Relaxed structures from a DFT study of Ti at the Σ9 (114)[1-10] symmetric tilt grain boundary in fcc Cu

They can include metastable forms and reference structures, such as a clean host or a free molecule. Learned potentials proposed many of the starting structures, and made any amorphous part.

A periodic cell (Cu215Ti), relaxed in r2SCAN with the first 32 atoms held:
216
Lattice="10.1135 0 0 5.0567 10.727 0 0 0 22.9923" pbc="T T T"
Cu 5.689 7.987 0.037
Cu 8.217 7.987 0.037
Cu 10.745 7.987 0.037
Cu 13.273 7.987 0.037
Cu 3.16 4.641 0.603
Cu 5.689 4.641 0.603
Cu 8.217 4.641 0.603
Cu 10.745 4.641 0.603
Cu 0.632 0.581 1.017
Cu 3.16 0.581 1.017
Cu 5.689 0.581 1.017
Cu 8.217 0.581 1.017
Cu 4.425 6.601 1.585
Cu 6.953 6.601 1.585
Cu 9.481 6.601 1.585
Cu 12.009 6.601 1.585
Cu 0.632 1.237 21.408
Cu 3.16 1.237 21.408
Cu 5.689 1.237 21.408
Cu 8.217 1.237 21.408
Cu 4.425 5.945 21.976
Cu 6.953 5.945 21.976
Cu 9.481 5.945 21.976
Cu 12.009 5.945 21.976
Cu 6.953 10.004 22.389
Cu 9.481 10.004 22.389
Cu 12.009 10.004 22.389
Cu 14.538 10.004 22.389
Cu 1.896 2.623 22.955
Cu 4.425 2.623 22.955
Cu 6.953 2.623 22.955
Cu 9.481 2.623 22.955
Cu 4.425 9.213 2.01
Cu 6.953 9.213 2.01
Cu 9.482 9.211 2.011
Cu 12.01 9.212 2.011
Cu 3.163 2.747 2.143
Cu 5.69 2.746 2.143
Cu 8.218 2.747 2.143
Cu 10.748 2.747 2.142
Cu 3.161 5.035 3.025
Cu 5.69 5.032 3.018
Cu 8.218 5.035 3.024
Cu 10.746 5.037 3.023
Cu 1.899 0.839 3.157
Cu 4.426 0.837 3.158
Cu 6.954 0.837 3.158
Cu 9.481 0.839 3.157
Cu 5.689 7.471 3.568
Cu 8.217 7.474 3.571
Cu 10.745 7.471 3.572
Cu 13.273 7.474 3.57
Cu 1.897 3.264 4.218
Cu 4.428 3.263 4.219
Cu 6.953 3.263 4.218
Cu 9.484 3.264 4.217
Cu 5.691 9.765 4.296
Cu 8.221 9.766 4.301
Cu 10.748 9.764 4.303
Cu 13.275 9.766 4.301
Cu 4.432 5.739 5.03
Cu 6.952 5.74 5.03
Cu 9.482 5.745 5.032
Cu 12.016 5.745 5.033
Cu 3.164 1.415 5.246
Cu 5.692 1.41 5.246
Cu 8.22 1.414 5.246
Cu 10.749 1.413 5.243
Cu 4.429 8.052 5.732
Cu 6.955 8.052 5.733
Cu 9.489 8.052 5.744
Cu 12.01 8.053 5.744
Cu 3.167 3.962 6.234
Cu 5.693 3.965 6.239
Cu 8.22 3.962 6.234
Cu 10.75 3.975 6.229
Cu 6.954 10.364 6.44
Cu 9.486 10.36 6.45
Cu 12.015 10.36 6.45
Cu 14.546 10.364 6.441
Cu 3.176 6.334 7.163
Cu 5.695 6.342 7.179
Cu 8.214 6.335 7.162
Cu 10.751 6.332 7.175
Cu 1.893 2.126 7.261
Cu 4.432 2.115 7.267
Cu 6.958 2.115 7.267
Cu 9.495 2.126 7.261
Cu 5.696 8.636 7.904
Cu 8.209 8.635 7.896
Cu 10.754 8.622 7.933
Cu 13.297 8.634 7.897
Cu 4.432 4.536 8.326
Cu 6.959 4.537 8.325
Cu 9.483 4.532 8.32
Cu 12.021 4.532 8.32
Cu 3.144 0.36 8.443
Cu 8.246 0.359 8.443
Cu 0.638 0.347 8.466
Cu 5.695 0.342 8.456
Cu 3.166 2.627 9.347
Cu 8.222 2.627 9.347
Cu 5.695 2.615 9.352
Cu 10.751 2.646 9.354
Cu 9.456 6.876 9.43
Cu 12.052 6.876 9.432
Cu 4.444 6.885 9.469
Cu 6.95 6.885 9.468
Cu 6.949 9.499 9.905
Cu 9.443 9.523 9.867
Cu 12.063 9.524 9.869
Cu 14.557 9.499 9.906
Cu 3.175 4.791 10.468
Cu 5.698 4.781 10.472
Cu 8.219 4.792 10.467
Cu 10.754 4.849 10.463
Cu 0.638 0.743 10.896
Cu 3.155 0.732 10.889
Cu 5.695 0.698 10.894
Cu 8.235 0.733 10.89
Cu 8.198 8.09 11.45
Ti 10.752 8.095 11.41
Cu 4.433 2.736 11.528
Cu 6.957 2.737 11.529
Cu 1.903 2.765 11.525
Cu 9.486 2.764 11.526
Cu 5.696 8.094 11.456
Cu 13.308 8.092 11.452
Cu 9.455 6.043 12.137
Cu 12.054 6.044 12.137
Cu 4.444 6.069 12.109
Cu 6.95 6.068 12.109
Cu 6.951 10.14 12.509
Cu 14.55 10.142 12.51
Cu 9.464 10.162 12.529
Cu 12.038 10.163 12.53
Cu 3.181 4.093 13.107
Cu 5.694 4.114 13.089
Cu 8.208 4.093 13.107
Cu 10.752 4.112 13.102
Cu 3.157 1.519 13.523
Cu 5.694 1.524 13.513
Cu 8.232 1.52 13.523
Cu 10.751 1.511 13.505
Cu 4.439 7.973 13.648
Cu 6.953 7.973 13.648
Cu 9.466 7.971 13.662
Cu 12.04 7.972 13.663
Cu 4.431 5.684 14.535
Cu 6.957 5.684 14.536
Cu 9.485 5.682 14.545
Cu 12.018 5.683 14.546
Cu 10.751 9.88 14.643
Cu 5.695 9.892 14.658
Cu 8.21 9.889 14.664
Cu 13.292 9.89 14.665
Cu 1.9 3.257 15.093
Cu 4.436 3.254 15.094
Cu 6.954 3.253 15.094
Cu 9.491 3.257 15.092
Cu 5.695 7.462 15.73
Cu 8.213 7.457 15.745
Cu 10.751 7.46 15.731
Cu 13.29 7.457 15.745
Cu 1.9 0.964 15.809
Cu 4.43 0.958 15.803
Cu 6.956 0.957 15.803
Cu 9.487 0.964 15.81
Cu 3.167 4.988 16.555
Cu 5.694 4.987 16.555
Cu 8.221 4.987 16.554
Cu 10.751 4.989 16.559
Cu 4.429 9.319 16.75
Cu 6.955 9.319 16.75
Cu 9.483 9.316 16.742
Cu 12.013 9.316 16.742
Cu 3.165 2.676 17.253
Cu 5.693 2.675 17.258
Cu 8.22 2.675 17.253
Cu 10.75 2.677 17.256
Cu 4.432 6.765 17.76
Cu 6.951 6.765 17.76
Cu 9.483 6.767 17.753
Cu 12.013 6.768 17.753
Cu 5.69 0.365 17.948
Cu 0.633 0.368 17.953
Cu 3.162 0.367 17.954
Cu 8.217 0.366 17.953
Cu 4.426 4.394 18.696
Cu 6.958 4.393 18.696
Cu 9.483 4.393 18.697
Cu 12.013 4.393 18.697
Cu 5.689 8.623 18.77
Cu 8.217 8.623 18.771
Cu 10.745 8.623 18.767
Cu 13.274 8.623 18.771
Cu 1.897 2.101 19.421
Cu 4.425 2.099 19.419
Cu 6.954 2.099 19.419
Cu 9.481 2.1 19.421
Cu 3.161 6.197 19.838
Cu 5.69 6.192 19.844
Cu 8.218 6.197 19.837
Cu 10.746 6.196 19.836
Cu 6.952 10.396 19.968
Cu 9.482 10.396 19.967
Cu 12.007 10.395 19.966
Cu 14.537 10.396 19.969
Cu 4.424 8.109 20.848
Cu 6.951 8.109 20.848
Cu 9.481 8.109 20.848
Cu 12.008 8.109 20.848
Cu 3.161 3.845 20.983
Cu 5.69 3.845 20.981
Cu 8.219 3.846 20.984
Cu 10.747 3.848 20.985

A periodic cell (Cu215Ti), relaxed in r2SCAN with the first 32 atoms held:
216
Lattice="10.1135 0 0 5.0567 10.727 0 0 0 22.9923" pbc="T T T"
Cu 5.689 7.987 0.037
Cu 8.217 7.987 0.037
Cu 10.745 7.987 0.037
Cu 13.273 7.987 0.037
Cu 3.16 4.641 0.603
Cu 5.689 4.641 0.603
Cu 8.217 4.641 0.603
Cu 10.745 4.641 0.603
Cu 0.632 0.581 1.017
Cu 3.16 0.581 1.017
Cu 5.689 0.581 1.017
Cu 8.217 0.581 1.017
Cu 4.425 6.601 1.585
Cu 6.953 6.601 1.585
Cu 9.481 6.601 1.585
Cu 12.009 6.601 1.585
Cu 0.632 1.237 21.408
Cu 3.16 1.237 21.408
Cu 5.689 1.237 21.408
Cu 8.217 1.237 21.408
Cu 4.425 5.945 21.976
Cu 6.953 5.945 21.976
Cu 9.481 5.945 21.976
Cu 12.009 5.945 21.976
Cu 6.953 10.004 22.389
Cu 9.481 10.004 22.389
Cu 12.009 10.004 22.389
Cu 14.538 10.004 22.389
Cu 1.896 2.623 22.955
Cu 4.425 2.623 22.955
Cu 6.953 2.623 22.955
Cu 9.481 2.623 22.955
Cu 4.425 9.211 2.01
Cu 6.953 9.21 2.01
Cu 9.483 9.213 2.008
Cu 12.009 9.213 2.009
Cu 3.161 2.748 2.143
Cu 5.691 2.747 2.142
Cu 8.22 2.747 2.144
Cu 10.748 2.748 2.147
Cu 3.16 5.035 3.024
Cu 5.691 5.033 3.021
Cu 8.221 5.035 3.025
Cu 10.747 5.038 3.029
Cu 1.899 0.836 3.155
Cu 4.427 0.839 3.156
Cu 6.954 0.839 3.157
Cu 9.481 0.836 3.155
Cu 5.689 7.462 3.572
Cu 8.217 7.47 3.572
Cu 10.745 7.475 3.571
Cu 13.274 7.47 3.572
Cu 1.897 3.263 4.225
Cu 4.426 3.264 4.217
Cu 6.955 3.264 4.217
Cu 9.485 3.263 4.225
Cu 5.691 9.757 4.292
Cu 8.226 9.762 4.294
Cu 10.748 9.769 4.306
Cu 13.269 9.763 4.295
Cu 4.429 5.733 5.036
Cu 6.956 5.733 5.035
Cu 9.484 5.744 5.041
Cu 12.015 5.744 5.041
Cu 3.168 1.413 5.242
Cu 5.693 1.415 5.245
Cu 8.216 1.414 5.242
Cu 10.749 1.401 5.239
Cu 4.431 8.046 5.735
Cu 6.955 8.045 5.735
Cu 9.487 8.058 5.739
Cu 12.012 8.057 5.739
Cu 3.168 3.959 6.241
Cu 5.694 3.953 6.238
Cu 8.22 3.96 6.241
Cu 10.75 3.967 6.246
Cu 6.972 10.352 6.423
Cu 14.529 10.352 6.424
Cu 9.488 10.369 6.457
Cu 12.013 10.369 6.457
Cu 3.178 6.343 7.175
Cu 5.695 6.328 7.18
Cu 8.212 6.345 7.176
Cu 10.752 6.351 7.179
Cu 1.907 2.106 7.254
Cu 4.431 2.102 7.274
Cu 6.961 2.103 7.275
Cu 9.484 2.107 7.254
Cu 5.697 8.623 7.901
Cu 8.237 8.632 7.902
Cu 10.753 8.643 7.916
Cu 13.27 8.631 7.901
Cu 4.434 4.522 8.323
Cu 6.96 4.522 8.324
Cu 9.477 4.565 8.316
Cu 12.029 4.565 8.316
Cu 0.639 0.322 8.406
Cu 3.155 0.335 8.482
Cu 5.696 0.338 8.483
Cu 8.238 0.336 8.483
Cu 10.753 2.675 9.289
Cu 3.151 2.623 9.351
Cu 5.696 2.62 9.35
Cu 8.241 2.623 9.353
Cu 4.436 6.878 9.465
Cu 6.959 6.878 9.466
Cu 9.484 6.907 9.471
Cu 12.023 6.907 9.47
Cu 6.98 9.458 9.893
Cu 9.494 9.495 9.923
Cu 12.013 9.494 9.922
Cu 14.526 9.458 9.892
Cu 10.753 4.833 10.447
Cu 3.176 4.819 10.456
Cu 5.698 4.799 10.461
Cu 8.219 4.819 10.456
Ti 0.637 0.743 10.872
Cu 3.205 0.739 10.926
Cu 5.695 0.74 10.911
Cu 8.184 0.738 10.927
Cu 1.911 2.834 11.509
Cu 4.435 2.779 11.524
Cu 6.957 2.777 11.525
Cu 9.482 2.832 11.511
Cu 5.696 8.106 11.466
Cu 8.228 8.087 11.464
Cu 10.753 8.079 11.46
Cu 13.279 8.086 11.463
Cu 4.439 6.072 12.107
Cu 6.956 6.072 12.107
Cu 9.486 6.069 12.113
Cu 12.023 6.069 12.113
Cu 6.988 10.116 12.533
Cu 9.501 10.126 12.523
Cu 11.999 10.126 12.523
Cu 14.512 10.115 12.533
Cu 3.177 4.131 13.111
Cu 5.696 4.12 13.099
Cu 8.215 4.131 13.111
Cu 10.753 4.125 13.109
Cu 3.156 1.516 13.496
Cu 5.695 1.514 13.506
Cu 8.234 1.517 13.497
Cu 10.752 1.52 13.515
Cu 9.488 7.971 13.649
Cu 12.019 7.971 13.649
Cu 4.43 7.958 13.655
Cu 6.963 7.958 13.655
Cu 4.438 5.688 14.543
Cu 6.954 5.688 14.543
Cu 9.489 5.689 14.541
Cu 12.016 5.689 14.541
Cu 5.694 9.886 14.654
Cu 8.232 9.884 14.674
Cu 10.751 9.887 14.669
Cu 13.27 9.884 14.674
Cu 1.905 3.256 15.092
Cu 4.432 3.25 15.083
Cu 6.96 3.251 15.084
Cu 9.487 3.256 15.093
Cu 5.695 7.47 15.735
Cu 8.224 7.465 15.731
Cu 10.752 7.465 15.73
Cu 13.28 7.464 15.732
Cu 1.901 0.961 15.812
Cu 4.428 0.963 15.806
Cu 6.958 0.963 15.806
Cu 9.486 0.96 15.812
Cu 3.169 4.99 16.552
Cu 5.695 4.988 16.554
Cu 8.221 4.991 16.552
Cu 10.751 4.988 16.553
Cu 4.427 9.32 16.749
Cu 6.957 9.32 16.749
Cu 9.488 9.316 16.76
Cu 12.01 9.316 16.759
Cu 3.165 2.679 17.252
Cu 5.693 2.679 17.253
Cu 8.22 2.679 17.252
Cu 10.749 2.677 17.251
Cu 4.429 6.769 17.753
Cu 6.955 6.769 17.753
Cu 9.484 6.769 17.75
Cu 12.013 6.768 17.75
Cu 0.633 0.367 17.954
Cu 3.163 0.37 17.955
Cu 5.69 0.37 17.952
Cu 8.216 0.37 17.955
Cu 4.427 4.395 18.694
Cu 6.957 4.395 18.694
Cu 9.484 4.395 18.693
Cu 12.013 4.395 18.693
Cu 5.689 8.625 18.772
Cu 8.216 8.622 18.771
Cu 10.746 8.619 18.779
Cu 13.276 8.622 18.771
Cu 1.896 2.101 19.417
Cu 4.425 2.102 19.421
Cu 6.953 2.102 19.421
Cu 9.482 2.102 19.417
Cu 3.161 6.196 19.837
Cu 5.689 6.195 19.838
Cu 8.218 6.196 19.838
Cu 10.746 6.197 19.836
Cu 6.954 10.397 19.968
Cu 9.483 10.395 19.968
Cu 12.009 10.395 19.968
Cu 14.537 10.397 19.968
Cu 4.425 8.109 20.849
Cu 6.951 8.109 20.848
Cu 9.479 8.109 20.85
Cu 12.011 8.109 20.85
Cu 3.161 3.846 20.982
Cu 5.689 3.847 20.982
Cu 8.218 3.846 20.983
Cu 10.746 3.847 20.981

A periodic cell (Cu215Ti), relaxed in r2SCAN with the first 32 atoms held:
216
Lattice="10.1135 0 0 5.0567 10.727 0 0 0 22.9923" pbc="T T T"
Cu 5.689 7.987 0.037
Cu 8.217 7.987 0.037
Cu 10.745 7.987 0.037
Cu 13.273 7.987 0.037
Cu 3.16 4.641 0.603
Cu 5.689 4.641 0.603
Cu 8.217 4.641 0.603
Cu 10.745 4.641 0.603
Cu 0.632 0.581 1.017
Cu 3.16 0.581 1.017
Cu 5.689 0.581 1.017
Cu 8.217 0.581 1.017
Cu 4.425 6.601 1.585
Cu 6.953 6.601 1.585
Cu 9.481 6.601 1.585
Cu 12.009 6.601 1.585
Cu 0.632 1.237 21.408
Cu 3.16 1.237 21.408
Cu 5.689 1.237 21.408
Cu 8.217 1.237 21.408
Cu 4.425 5.945 21.976
Cu 6.953 5.945 21.976
Cu 9.481 5.945 21.976
Cu 12.009 5.945 21.976
Cu 6.953 10.004 22.389
Cu 9.481 10.004 22.389
Cu 12.009 10.004 22.389
Cu 14.538 10.004 22.389
Cu 1.896 2.623 22.955
Cu 4.425 2.623 22.955
Cu 6.953 2.623 22.955
Cu 9.481 2.623 22.955
Cu 4.424 9.216 2.011
Cu 6.953 9.213 2.009
Cu 9.482 9.215 2.012
Cu 12.01 9.213 2.013
Cu 3.164 2.748 2.143
Cu 5.691 2.748 2.144
Cu 8.219 2.748 2.144
Cu 10.745 2.748 2.143
Cu 3.162 5.037 3.023
Cu 5.691 5.037 3.026
Cu 8.22 5.036 3.025
Cu 10.747 5.036 3.022
Cu 1.897 0.84 3.155
Cu 4.428 0.839 3.157
Cu 6.954 0.838 3.159
Cu 9.48 0.839 3.158
Cu 5.692 7.471 3.567
Cu 8.213 7.472 3.567
Cu 10.743 7.476 3.568
Cu 13.277 7.477 3.568
Cu 1.899 3.264 4.217
Cu 4.429 3.266 4.221
Cu 6.955 3.263 4.221
Cu 9.482 3.266 4.221
Cu 5.692 9.767 4.297
Cu 8.218 9.767 4.297
Cu 10.75 9.768 4.31
Cu 13.273 9.769 4.31
Cu 4.43 5.74 5.037
Cu 6.958 5.743 5.038
Cu 9.485 5.74 5.038
Cu 12.013 5.752 5.025
Cu 3.163 1.415 5.24
Cu 5.694 1.411 5.25
Cu 8.219 1.411 5.25
Cu 10.75 1.415 5.24
Cu 4.441 8.053 5.723
Cu 6.957 8.057 5.741
Cu 9.473 8.052 5.723
Cu 12.013 8.056 5.735
Cu 3.159 3.973 6.231
Cu 5.696 3.965 6.242
Cu 8.221 3.964 6.242
Cu 10.757 3.972 6.232
Cu 6.957 10.368 6.447
Cu 9.475 10.367 6.445
Cu 14.554 10.366 6.446
Cu 12.014 10.364 6.476
Cu 3.167 6.335 7.17
Cu 5.693 6.348 7.181
Cu 8.226 6.348 7.182
Cu 10.753 6.335 7.17
Cu 1.902 2.107 7.264
Cu 4.417 2.128 7.256
Cu 6.959 2.111 7.273
Cu 9.501 2.126 7.255
Cu 5.706 8.64 7.916
Cu 8.215 8.642 7.914
Cu 10.727 8.626 7.885
Cu 13.306 8.627 7.886
Cu 4.431 4.544 8.324
Cu 6.961 4.548 8.322
Cu 9.489 4.544 8.324
Cu 12.017 4.524 8.319
Cu 0.649 0.341 8.479
Cu 3.155 0.341 8.478
Cu 5.658 0.357 8.466
Cu 8.259 0.358 8.467
Cu 3.167 2.631 9.345
Cu 5.692 2.638 9.343
Cu 8.224 2.638 9.344
Cu 10.751 2.632 9.345
Cu 12.019 6.855 9.446
Cu 4.423 6.905 9.477
Cu 6.962 6.895 9.466
Cu 9.499 6.903 9.475
Cu 6.961 9.494 9.935
Cu 9.461 9.496 9.933
Ti 12.016 9.477 9.942
Cu 14.573 9.495 9.932
Cu 3.171 4.806 10.463
Cu 5.698 4.813 10.456
Cu 8.224 4.812 10.455
Cu 10.753 4.807 10.463
Cu 0.642 0.752 10.912
Cu 3.162 0.752 10.911
Cu 5.679 0.776 10.924
Cu 8.239 0.775 10.925
Cu 1.902 2.777 11.525
Cu 4.421 2.8 11.524
Cu 6.959 2.788 11.52
Cu 9.497 2.8 11.524
Cu 10.736 8.024 11.496
Cu 13.3 8.028 11.498
Cu 5.702 8.063 11.463
Cu 8.219 8.062 11.462
Cu 4.451 6.035 12.132
Cu 9.472 6.035 12.133
Cu 12.019 6.042 12.128
Cu 6.961 6.054 12.12
Cu 6.958 10.124 12.499
Cu 9.494 10.109 12.492
Cu 14.533 10.108 12.492
Cu 12.014 10.152 12.532
Cu 3.163 4.111 13.118
Cu 5.699 4.101 13.117
Cu 8.219 4.102 13.116
Cu 10.756 4.112 13.117
Cu 3.168 1.506 13.499
Cu 5.692 1.514 13.512
Cu 8.224 1.515 13.511
Cu 10.747 1.506 13.498
Cu 6.962 7.969 13.65
Cu 4.446 7.961 13.661
Cu 9.477 7.962 13.661
Cu 12.018 7.972 13.653
Cu 4.429 5.682 14.547
Cu 6.959 5.683 14.544
Cu 9.489 5.681 14.547
Cu 12.016 5.688 14.55
Cu 5.694 9.893 14.644
Cu 8.223 9.892 14.644
Cu 10.745 9.883 14.661
Cu 13.285 9.884 14.66
Cu 1.903 3.248 15.095
Cu 4.429 3.25 15.096
Cu 6.96 3.249 15.1
Cu 9.49 3.249 15.095
Cu 5.699 7.46 15.736
Cu 8.219 7.46 15.736
Cu 10.749 7.462 15.731
Cu 13.282 7.463 15.731
Cu 1.901 0.958 15.805
Cu 4.427 0.957 15.805
Cu 6.956 0.955 15.801
Cu 9.486 0.956 15.805
Cu 3.165 4.984 16.559
Cu 5.693 4.984 16.556
Cu 8.223 4.984 16.556
Cu 10.752 4.984 16.559
Cu 4.432 9.316 16.746
Cu 6.956 9.32 16.74
Cu 9.48 9.316 16.746
Cu 12.012 9.315 16.743
Cu 3.165 2.673 17.256
Cu 5.692 2.673 17.256
Cu 8.221 2.672 17.257
Cu 10.747 2.672 17.256
Cu 4.427 6.766 17.751
Cu 6.956 6.764 17.757
Cu 9.485 6.765 17.751
Cu 12.013 6.768 17.752
Cu 0.633 0.364 17.952
Cu 3.161 0.365 17.953
Cu 5.69 0.363 17.951
Cu 8.217 0.363 17.95
Cu 4.427 4.391 18.699
Cu 6.956 4.392 18.696
Cu 9.483 4.391 18.698
Cu 12.012 4.392 18.696
Cu 5.691 8.621 18.769
Cu 8.217 8.621 18.769
Cu 10.745 8.623 18.768
Cu 13.275 8.623 18.767
Cu 1.896 2.1 19.419
Cu 4.425 2.098 19.421
Cu 6.953 2.098 19.42
Cu 9.481 2.098 19.421
Cu 3.161 6.195 19.837
Cu 5.688 6.195 19.838
Cu 8.219 6.195 19.838
Cu 10.746 6.195 19.837
Cu 6.952 10.395 19.967
Cu 9.48 10.395 19.968
Cu 12.009 10.395 19.968
Cu 14.536 10.395 19.968
Cu 4.423 8.109 20.846
Cu 6.953 8.108 20.849
Cu 9.481 8.109 20.846
Cu 12.009 8.108 20.847
Cu 3.16 3.846 20.983
Cu 5.69 3.846 20.983
Cu 8.217 3.846 20.983
Cu 10.746 3.846 20.984

A slab (Cu215Ti), relaxed in r2SCAN with the first 32 atoms held:
216
Lattice="10.1135 0 0 5.0567 10.727 0 0 0 35.8" pbc="T T F"
Cu 0.633 1.252 16.306
Cu 3.161 1.252 16.306
Cu 5.69 1.252 16.306
Cu 8.218 1.252 16.306
Cu 4.426 5.955 16.878
Cu 6.954 5.955 16.878
Cu 9.482 5.955 16.878
Cu 12.01 5.955 16.878
Cu 6.954 10.02 17.302
Cu 9.482 10.02 17.302
Cu 12.01 10.02 17.302
Cu 14.539 10.02 17.302
Cu 1.897 2.639 17.849
Cu 4.426 2.639 17.849
Cu 6.954 2.639 17.849
Cu 9.482 2.639 17.849
Cu 5.69 8.003 17.95
Cu 8.218 8.003 17.95
Cu 10.746 8.003 17.95
Cu 13.274 8.003 17.95
Cu 3.161 4.656 18.496
Cu 5.69 4.656 18.496
Cu 8.218 4.656 18.496
Cu 10.746 4.656 18.496
Cu 0.633 0.592 18.92
Cu 3.161 0.592 18.92
Cu 5.69 0.592 18.92
Cu 8.218 0.592 18.92
Cu 4.426 6.616 19.492
Cu 6.954 6.616 19.492
Cu 9.482 6.616 19.492
Cu 12.01 6.616 19.492
Cu 5.681 8.278 6.501
Cu 8.209 8.278 6.501
Cu 10.738 8.278 6.5
Cu 13.266 8.278 6.501
Cu 9.474 6.105 6.95
Cu 4.417 6.105 6.95
Cu 6.946 6.105 6.95
Cu 12.002 6.105 6.95
Cu 6.945 10.294 7.476
Cu 9.473 10.294 7.476
Cu 12.002 10.294 7.476
Cu 14.53 10.294 7.476
Cu 3.152 4.061 7.904
Cu 5.68 4.061 7.904
Cu 8.209 4.061 7.904
Cu 10.737 4.06 7.904
Cu 4.416 8.009 8.541
Cu 6.945 8.009 8.541
Cu 9.473 8.009 8.541
Cu 12.001 8.009 8.541
Cu 3.151 1.515 8.58
Cu 5.68 1.515 8.581
Cu 8.209 1.515 8.58
Cu 10.737 1.514 8.581
Cu 4.415 5.664 9.337
Cu 6.944 5.664 9.337
Cu 9.472 5.664 9.337
Cu 12.001 5.664 9.338
Cu 5.682 9.897 9.589
Cu 8.211 9.897 9.589
Cu 10.739 9.897 9.59
Cu 13.267 9.897 9.59
Cu 1.888 3.264 9.946
Cu 4.416 3.264 9.945
Cu 6.945 3.264 9.945
Cu 9.473 3.264 9.946
Cu 5.681 7.437 10.585
Cu 8.21 7.437 10.585
Cu 10.738 7.437 10.586
Cu 13.266 7.437 10.585
Cu 1.893 0.964 10.775
Cu 4.42 0.964 10.775
Cu 6.95 0.964 10.775
Cu 9.478 0.964 10.775
Cu 3.154 5.005 11.399
Cu 5.683 5.005 11.398
Cu 8.211 5.005 11.399
Cu 10.739 5.005 11.399
Cu 4.422 9.293 11.661
Cu 6.95 9.294 11.661
Cu 9.479 9.293 11.661
Cu 12.007 9.293 11.662
Cu 3.16 2.7 12.144
Cu 5.688 2.7 12.143
Cu 8.216 2.7 12.144
Cu 10.745 2.7 12.143
Cu 4.422 6.779 12.631
Cu 6.951 6.779 12.631
Cu 9.479 6.779 12.632
Cu 12.007 6.779 12.632
Cu 0.633 0.368 12.876
Cu 3.161 0.368 12.876
Cu 5.69 0.368 12.874
Cu 8.218 0.368 12.876
Cu 4.425 4.416 13.566
Cu 6.953 4.416 13.567
Cu 9.482 4.416 13.568
Cu 12.01 4.416 13.567
Cu 5.69 8.622 13.688
Cu 8.218 8.623 13.688
Cu 10.747 8.623 13.69
Cu 13.275 8.622 13.688
Cu 1.899 2.12 14.314
Cu 4.428 2.12 14.314
Cu 6.955 2.119 14.313
Cu 9.484 2.119 14.314
Cu 3.162 6.21 14.731
Cu 5.69 6.211 14.73
Cu 8.218 6.21 14.731
Cu 10.746 6.211 14.732
Cu 6.957 10.402 14.882
Cu 9.485 10.402 14.882
Cu 12.013 10.402 14.882
Cu 14.541 10.402 14.882
Cu 4.425 8.118 15.766
Cu 6.953 8.119 15.766
Cu 9.48 8.118 15.766
Cu 12.01 8.118 15.766
Cu 3.16 3.863 15.871
Cu 5.687 3.864 15.871
Cu 8.216 3.862 15.87
Cu 10.745 3.863 15.872
Cu 4.425 9.231 19.927
Cu 6.955 9.231 19.928
Cu 9.483 9.226 19.922
Cu 12.009 9.226 19.922
Cu 3.159 2.756 20.031
Cu 5.69 2.755 20.033
Cu 8.222 2.755 20.032
Cu 10.747 2.755 20.034
Cu 3.161 5.039 20.914
Cu 5.691 5.038 20.916
Cu 8.222 5.038 20.915
Cu 10.748 5.036 20.915
Cu 4.424 0.85 21.067
Cu 6.957 0.85 21.067
Cu 1.895 0.85 21.072
Cu 9.486 0.85 21.072
Cu 5.691 7.495 21.479
Cu 8.218 7.483 21.485
Cu 10.747 7.478 21.485
Cu 13.277 7.483 21.484
Cu 1.896 3.258 22.114
Cu 4.423 3.258 22.108
Cu 6.958 3.258 22.109
Cu 9.484 3.258 22.115
Cu 5.69 9.786 22.242
Cu 8.22 9.779 22.223
Cu 10.746 9.775 22.218
Cu 13.274 9.78 22.223
Cu 4.428 5.741 22.913
Cu 6.951 5.74 22.913
Cu 9.483 5.732 22.923
Cu 12.009 5.732 22.922
Cu 3.157 1.414 23.173
Cu 5.688 1.413 23.161
Cu 8.22 1.414 23.173
Cu 10.745 1.418 23.187
Cu 4.425 8.067 23.657
Cu 6.951 8.066 23.656
Cu 9.477 8.063 23.654
Cu 12.013 8.063 23.653
Cu 3.164 3.943 24.131
Cu 5.688 3.924 24.127
Cu 8.21 3.942 24.131
Cu 10.744 3.939 24.145
Cu 6.947 10.369 24.421
Cu 9.485 10.364 24.385
Cu 12 10.363 24.386
Cu 14.537 10.369 24.423
Cu 3.162 6.329 25.021
Cu 5.686 6.305 25.007
Cu 8.21 6.329 25.022
Cu 10.743 6.337 25.023
Cu 1.897 2.091 25.227
Cu 4.424 2.079 25.21
Cu 6.945 2.078 25.21
Cu 9.473 2.09 25.227
Cu 10.739 8.629 25.848
Cu 5.682 8.601 25.864
Cu 8.198 8.622 25.868
Cu 13.279 8.621 25.867
Cu 4.422 4.523 26.209
Cu 6.947 4.523 26.209
Cu 9.472 4.558 26.215
Cu 12.01 4.558 26.214
Cu 3.2 0.28 26.449
Cu 5.684 0.299 26.455
Cu 8.168 0.279 26.45
Ti 0.629 0.309 26.662
Cu 4.424 6.849 27.215
Cu 6.94 6.848 27.217
Cu 9.469 6.886 27.225
Cu 12.008 6.886 27.224
Cu 3.145 2.636 27.259
Cu 5.683 2.634 27.261
Cu 8.221 2.635 27.259
Cu 10.74 2.731 27.295
Cu 9.491 9.412 27.9
Cu 11.985 9.413 27.899
Cu 4.4 9.335 27.992
Cu 6.963 9.332 27.994
Cu 3.157 4.923 28.331
Cu 5.683 4.909 28.327
Cu 8.209 4.922 28.332
Cu 10.74 4.975 28.36
Cu 3.109 0.725 28.822
Cu 5.681 0.736 28.843
Cu 8.252 0.724 28.824
Cu 0.624 0.708 29.083
Cu 1.896 2.931 29.315
Cu 4.415 2.89 29.299
Cu 6.951 2.89 29.298
Cu 9.469 2.93 29.316
